Relaxed structures from a DFT study of these cases:
- bis(cyclopentadienyl)cobalt adsorbed on a full inhibitor layer of (dimethylamino)trimethylsilane (bound by SiMe3(NMe2) + H* → SiC3H9* + C2H7N; 2.8 per nm²) on amorphous SiO2 with 4.1 OH per nm²
- the reaction O-H* + CoCp2 → O-Co(C5H5)* + CpH (CoCp2 = bis(cyclopentadienyl)cobalt) at a full inhibitor layer of (dimethylamino)trimethylsilane (bound by SiMe3(NMe2) + H* → SiC3H9* + C2H7N; 2.8 per nm²) on amorphous SiO2 with 4.1 OH per nm²
- the reaction O-[C3H9Si]* + CoCp2 → O-Co(C5H5)* + [C3H9Si]C5H5 (CoCp2 = bis(cyclopentadienyl)cobalt) at a full inhibitor layer of (dimethylamino)trimethylsilane (bound by SiMe3(NMe2) + H* → SiC3H9* + C2H7N; 2.8 per nm²) on amorphous SiO2 with 4.1 OH per nm²
- bis(cyclopentadienyl)cobalt adsorbed on a full inhibitor layer of (dimethylamino)trimethylsilane (bound by SiMe3(NMe2) + H* → SiC3H9* + C2H7N; 2.8 per nm²), less one molecule per cell, on amorphous SiO2 with 4.1 OH per nm²
- the reaction O-H* + CoCp2 → O-Co(C5H5)* + CpH (CoCp2 = bis(cyclopentadienyl)cobalt) at a full inhibitor layer of (dimethylamino)trimethylsilane (bound by SiMe3(NMe2) + H* → SiC3H9* + C2H7N; 2.8 per nm²), less one molecule per cell, on amorphous SiO2 with 4.1 OH per nm²
- the reaction O-[C3H9Si]* + CoCp2 → O-Co(C5H5)* + [C3H9Si]C5H5 (CoCp2 = bis(cyclopentadienyl)cobalt) at a full inhibitor layer of (dimethylamino)trimethylsilane (bound by SiMe3(NMe2) + H* → SiC3H9* + C2H7N; 2.8 per nm²), less one molecule per cell, on amorphous SiO2 with 4.1 OH per nm²

They can include metastable forms and reference structures, such as a clean host or a free molecule. Learned potentials proposed many of the starting structures, and made any amorphous part.

A slab (C9H36O60Si32), relaxed in r2SCAN+rVV10 with the first 34 atoms held:
137
Lattice="12.0481 0 0 -0.1842 12.0409 0 0 0 27.5" pbc="T T F"
H 6.495 8.504 6
H 1.397 2.37 6.221
H 5.891 4.253 6.189
H 11.44 11.547 6.235
O 0.269 11.591 6.618
O 0.771 2.226 6.933
O 8.161 3.645 7.092
H 10.633 4.226 7.212
Si 6.606 3.958 7.436
Si 6.571 8.685 7.449
Si 0.771 0.764 7.654
O 7.192 10.182 7.743
H 2.94 4.14 7.884
Si 9.444 3.98 8.027
O 5.941 2.668 8.148
O 7.549 7.546 8.092
O 5.076 8.57 8.086
O 2.237 0.405 8.21
O 6.488 5.182 8.481
O 9.145 0.083 8.704
O 11.695 0.874 8.784
O 9.067 5.368 8.81
O 3.884 10.753 8.875
O 9.703 2.679 8.951
Si 7.654 6.183 8.968
Si 7.948 10.878 9
Si 3.326 0.06 9.347
Si 10.2 1.178 9.301
Si 4.285 9.267 9.312
O 8.806 9.659 9.647
O 2.968 8.441 9.835
O 6.863 11.426 10.101
O 5.329 9.28 10.562
O 2.308 11.819 10.685
Si 3.013 4.302 9.327
O 3.041 5.898 9.452
O 4.471 1.161 9.661
Si 5.356 2.515 9.656
O 4.374 3.74 9.991
O 1.796 3.616 10.149
O 7.29 6.453 10.516
Si 2.86 7.019 10.569
O 6.543 2.637 10.758
O 10.337 1.1 10.907
Si 9.212 9.479 11.212
O 1.414 6.774 11.259
O 10.693 10.014 11.502
O 11.738 3.276 11.556
O 4.138 7.038 11.584
O 9.041 3.187 11.745
Si 1.306 3.326 11.669
O 9.008 7.962 11.703
Si 7.114 11.476 11.719
Si 10.451 2.374 11.916
Si 7.671 7.078 11.943
Si 4.971 8.406 11.919
Si 7.601 2.463 11.965
Si 1.994 0.294 12.13
O 7.899 0.88 12.072
O 8.203 10.368 12.091
O 1.971 1.929 12.201
O 0.31 11.832 12.374
O 6.41 7.962 12.53
O 1.718 4.582 12.642
Si 1.185 6.129 12.737
Si 11.378 10.64 12.828
O 5.916 11.216 12.781
O 3.992 9.257 12.878
O 7.986 5.952 13.046
O 11.728 6.133 13.335
O 2.741 11.623 13.256
O 10.69 1.878 13.424
O 7.069 2.878 13.439
O 0.181 9.396 13.419
O 1.946 7.224 13.684
O 10.297 11.317 13.847
Si 3.353 10.287 13.956
Si 1.133 8.482 14.363
Si 5.928 11.326 14.427
Si 10.209 0.763 14.493
Si 8.352 6.161 14.621
H 4.246 3.53 14.658
O 9.714 7.037 14.717
O 6.085 0.853 14.804
O 8.664 1.154 14.829
Si 7.258 1.954 14.776
H 5.202 5.013 14.776
H 6.633 7.552 14.818
H 1.885 1.817 14.93
Si 11.244 6.54 14.861
O 2.27 9.505 14.882
O 4.519 10.74 14.956
O 7.122 10.535 15.147
H 0.794 3.196 15.169
C 4.61 4.296 15.349
O 8.723 4.792 15.388
O 7.116 6.914 15.354
O 0.135 7.76 15.415
C 1.365 2.418 15.681
H 8.044 4.163 15.713
H 3.736 4.825 15.738
O 11.025 0.861 15.856
H 10.567 4.78 15.929
O 11.388 5.295 15.878
O 7.024 2.92 16.057
H 2.127 2.919 16.28
H 9.285 8.623 16.335
H 9.97 10.247 16.378
H 1.348 11.3 16.544
Si 5.606 3.559 16.736
Si 0.266 1.378 16.759
C 9.231 9.587 16.838
Si 7.533 10.32 16.766
H 4.393 1.397 16.922
H 6.198 8.247 17.121
H 8.543 0.564 17.349
C 0.97 11.905 17.372
H 6.788 0.459 17.536
H 6.732 5.641 17.469
H 5.249 9.699 17.474
C 4.667 2.207 17.602
C 6.239 9.243 17.561
C 7.54 11.956 17.663
H 11.119 3.265 17.833
H 9.521 9.442 17.883
H 2.01 0.138 17.995
H 3.745 2.621 18.019
C 6.188 4.83 17.955
H 0.31 11.273 17.971
C 11.621 2.36 18.179
H 5.238 1.787 18.432
H 5.334 5.273 18.474
H 6.459 9.128 18.626
H 10.901 1.766 18.746
H 6.837 4.378 18.708
H 7.659 11.761 18.733
H 0.365 2.669 18.866

A slab (C19CoH46O60Si32, net moment 1 μB), relaxed in r2SCAN+rVV10 with the first 34 atoms held:
158
Lattice="12.0481 0 0 -0.1842 12.0409 0 0 0 27.5" pbc="T T F"
H 6.495 8.504 6
H 1.397 2.37 6.221
H 5.891 4.253 6.189
H 11.44 11.547 6.235
O 0.269 11.591 6.618
O 0.771 2.226 6.933
O 8.161 3.645 7.092
H 10.633 4.226 7.212
Si 6.606 3.958 7.436
Si 6.571 8.685 7.449
Si 0.771 0.764 7.654
O 7.192 10.182 7.743
H 2.94 4.14 7.884
Si 9.444 3.98 8.027
O 5.941 2.668 8.148
O 7.549 7.546 8.092
O 5.076 8.57 8.086
O 2.237 0.405 8.21
O 6.488 5.182 8.481
O 9.145 0.083 8.704
O 11.695 0.874 8.784
O 9.067 5.368 8.81
O 3.884 10.753 8.875
O 9.703 2.679 8.951
Si 7.654 6.183 8.968
Si 7.948 10.878 9
Si 3.326 0.06 9.347
Si 10.2 1.178 9.301
Si 4.285 9.267 9.312
O 8.806 9.659 9.647
O 2.968 8.441 9.835
O 6.863 11.426 10.101
O 5.329 9.28 10.562
O 2.308 11.819 10.685
Si 3.001 4.307 9.333
O 2.986 5.901 9.487
O 4.468 1.167 9.663
Si 5.354 2.522 9.658
O 4.372 3.752 9.985
O 1.792 3.607 10.156
O 7.308 6.473 10.513
Si 2.833 7.031 10.602
O 6.541 2.644 10.764
O 10.34 1.107 10.908
Si 9.228 9.495 11.203
O 1.403 6.794 11.342
O 10.705 10.064 11.435
O 11.754 3.269 11.591
O 4.135 7.039 11.591
Si 1.324 3.334 11.686
O 9.041 7.981 11.707
Si 7.121 11.471 11.714
O 9.047 3.178 11.765
Si 10.461 2.368 11.934
Si 7.709 7.087 11.942
Si 4.987 8.397 11.917
Si 7.603 2.457 11.969
Si 2.019 0.324 12.127
O 7.902 0.874 12.066
O 8.218 10.374 12.092
O 2.024 1.955 12.218
O 0.315 11.912 12.344
O 6.425 7.943 12.531
O 1.748 4.586 12.66
Si 11.424 10.674 12.747
Si 1.186 6.118 12.82
O 5.919 11.195 12.767
O 4.003 9.254 12.872
O 8.072 5.945 13.004
O 0.317 9.444 13.218
O 2.764 11.642 13.247
O 10.701 1.848 13.434
O 7.06 2.838 13.449
O 11.78 6.053 13.526
O 1.95 7.232 13.754
O 10.346 11.28 13.816
Si 3.37 10.299 13.936
Si 1.13 8.555 14.296
Si 5.947 11.28 14.411
Si 10.229 0.715 14.481
H 4.352 3.019 14.558
Si 8.449 5.974 14.588
H 4.934 4.677 14.723
O 6.119 0.798 14.807
O 8.682 1.094 14.824
Si 7.284 1.908 14.775
O 9.745 6.906 14.841
H 6.604 7.18 14.861
O 2.274 9.544 14.864
O 4.533 10.723 14.954
Si 11.322 6.573 15.05
O 7.133 10.453 15.103
O 8.824 4.518 15.153
C 4.478 3.844 15.265
O 0.031 8.019 15.335
O 7.149 6.576 15.376
H 3.478 4.15 15.577
H 8.144 4.039 15.66
O 11.033 0.774 15.851
H 2.581 6.337 15.976
H 9.939 10.149 16.045
O 7.025 2.833 16.087
H 1.784 2.18 16.245
O 11.679 5.604 16.246
H 9.376 8.538 16.454
H 1.523 11.259 16.452
Si 5.531 3.325 16.711
C 9.307 9.588 16.735
Si 7.564 10.209 16.704
H 0.45 3.212 16.779
H 4.537 1.055 17.006
C 1.027 2.317 17.024
C 2.39 6.398 17.037
H 6.404 8.032 17.031
H 10.103 4.072 17.148
Si 11.998 0.816 17.176
H 0.164 10.412 17.194
H 8.35 0.519 17.312
H 1.813 8.543 17.299
C 0.79 11.307 17.258
H 6.169 5.618 17.386
H 5.335 9.396 17.398
C 6.359 9.022 17.483
H 6.632 0.2 17.561
C 4.728 1.923 17.639
H 8.329 5.985 17.557
C 7.446 11.813 17.645
H 2.753 4.308 17.738
C 1.983 7.572 17.735
H 9.726 9.703 17.738
C 5.905 4.696 17.904
Co 0.499 5.994 17.866
H 3.767 2.261 18.033
H 1.545 2.497 17.969
C 2.485 5.324 17.967
C 9.952 4.489 18.145
C 9.235 5.803 18.114
H 1.339 11.267 18.204
H 5.333 1.611 18.493
H 5.04 4.904 18.536
H 6.584 8.909 18.548
H 10.208 1.723 18.648
H 6.734 4.416 18.558
C 10.929 0.906 18.7
H 9.367 3.755 18.72
H 7.629 11.618 18.706
C 9.898 6.717 18.844
H 10.186 12.02 18.84
C 11.216 4.799 18.906
H 9.606 7.745 18.997
C 1.766 7.219 19.074
C 2.057 5.815 19.218
H 11.783 4.016 19.395
C 11.116 6.12 19.378
H 11.549 1.058 19.588
H 1.422 7.878 19.855
H 1.962 5.243 20.13
H 11.623 6.51 20.249

A slab (C14CoH40O60Si32, net moment 1 μB), relaxed in r2SCAN+rVV10 with the first 34 atoms held:
147
Lattice="12.0481 0 0 -0.1842 12.0409 0 0 0 27.5" pbc="T T F"
H 6.495 8.504 6
H 1.397 2.37 6.221
H 5.891 4.253 6.189
H 11.44 11.547 6.235
O 0.269 11.591 6.618
O 0.771 2.226 6.933
O 8.161 3.645 7.092
H 10.633 4.226 7.212
Si 6.606 3.958 7.436
Si 6.571 8.685 7.449
Si 0.771 0.764 7.654
O 7.192 10.182 7.743
H 2.94 4.14 7.884
Si 9.444 3.98 8.027
O 5.941 2.668 8.148
O 7.549 7.546 8.092
O 5.076 8.57 8.086
O 2.237 0.405 8.21
O 6.488 5.182 8.481
O 9.145 0.083 8.704
O 11.695 0.874 8.784
O 9.067 5.368 8.81
O 3.884 10.753 8.875
O 9.703 2.679 8.951
Si 7.654 6.183 8.968
Si 7.948 10.878 9
Si 3.326 0.06 9.347
Si 10.2 1.178 9.301
Si 4.285 9.267 9.312
O 8.806 9.659 9.647
O 2.968 8.441 9.835
O 6.863 11.426 10.101
O 5.329 9.28 10.562
O 2.308 11.819 10.685
Si 3.015 4.304 9.328
O 3.049 5.9 9.448
O 4.472 1.16 9.661
Si 5.357 2.514 9.659
O 4.374 3.738 9.992
O 1.796 3.627 10.157
O 7.294 6.46 10.515
Si 2.867 7.018 10.568
O 6.534 2.629 10.775
O 10.325 1.095 10.907
Si 9.217 9.477 11.207
O 1.424 6.774 11.259
O 10.696 10.028 11.466
O 11.735 3.26 11.555
O 4.147 7.034 11.581
Si 1.301 3.33 11.674
O 9.018 7.963 11.707
Si 7.114 11.462 11.718
O 9.032 3.175 11.755
Si 10.444 2.366 11.918
Si 7.683 7.076 11.946
Si 4.976 8.403 11.919
Si 7.594 2.45 11.981
Si 1.994 0.306 12.126
O 7.889 0.865 12.089
O 8.21 10.364 12.092
O 1.985 1.942 12.212
O 0.295 11.876 12.343
O 6.416 7.959 12.532
O 1.69 4.585 12.658
Si 1.16 6.137 12.733
Si 11.398 10.651 12.782
O 5.911 11.179 12.771
O 3.98 9.247 12.873
O 8.005 5.941 13.034
O 11.69 6.184 13.281
O 0.258 9.425 13.314
O 2.725 11.617 13.255
O 10.681 1.861 13.424
O 7.075 2.841 13.469
O 1.927 7.21 13.704
O 10.316 11.287 13.829
Si 3.336 10.278 13.949
Si 1.117 8.5 14.328
Si 5.925 11.271 14.414
Si 10.228 0.726 14.481
Si 8.363 6.079 14.623
H 4.25 3.46 14.712
O 6.113 0.792 14.804
Si 7.277 1.9 14.792
H 5.195 4.949 14.826
O 9.72 6.945 14.784
H 6.648 7.477 14.796
O 8.691 1.108 14.865
Si 11.275 6.512 14.857
O 2.26 9.5 14.887
O 4.506 10.723 14.951
O 7.099 10.443 15.131
H 0.655 3.278 15.245
O 8.689 4.683 15.332
O 7.113 6.836 15.345
C 4.609 4.229 15.402
O 0.055 7.86 15.357
H 8.003 4.106 15.707
O 11.117 0.789 15.811
H 1.862 2.126 15.835
H 3.73 4.754 15.79
O 11.633 5.28 15.783
C 1.032 2.777 16.136
O 7.013 2.823 16.098
H 9.27 8.547 16.339
H 9.908 10.186 16.444
H 1.584 3.514 16.783
Si 5.618 3.482 16.775
Si 7.46 10.191 16.752
C 9.172 9.495 16.864
H 4.431 1.315 16.957
Si 11.749 1.764 16.985
H 10.048 3.556 17.008
H 6.13 8.099 17.05
Co 0.707 5.05 17.195
H 2.516 7.236 17.208
H 8.362 0.461 17.326
H 5.171 9.548 17.406
H 6.759 5.56 17.467
C 6.158 9.09 17.503
H 6.626 0.266 17.58
C 4.645 2.145 17.635
C 10.39 2.797 17.715
C 7.409 11.811 17.673
H 1.022 12.018 17.781
C 1.94 6.593 17.857
H -0.062 7.596 17.912
H 9.428 9.336 17.917
H 9.54 2.166 17.99
H 3.686 2.544 17.979
C 6.273 4.732 17.986
C 0.47 0.636 18.247
C 0.57 6.786 18.24
H 3.332 4.921 18.298
C 2.364 5.379 18.428
H 5.169 1.75 18.508
H 10.727 3.307 18.62
H 7.009 4.257 18.64
H 5.492 5.156 18.621
H 6.361 8.962 18.571
H 11.76 0.009 18.721
H 7.581 11.621 18.736
H 0.977 1.198 19.035
C 0.185 5.714 19.108
C 1.277 4.829 19.198
H 11.257 5.578 19.547
H 1.299 3.892 19.735
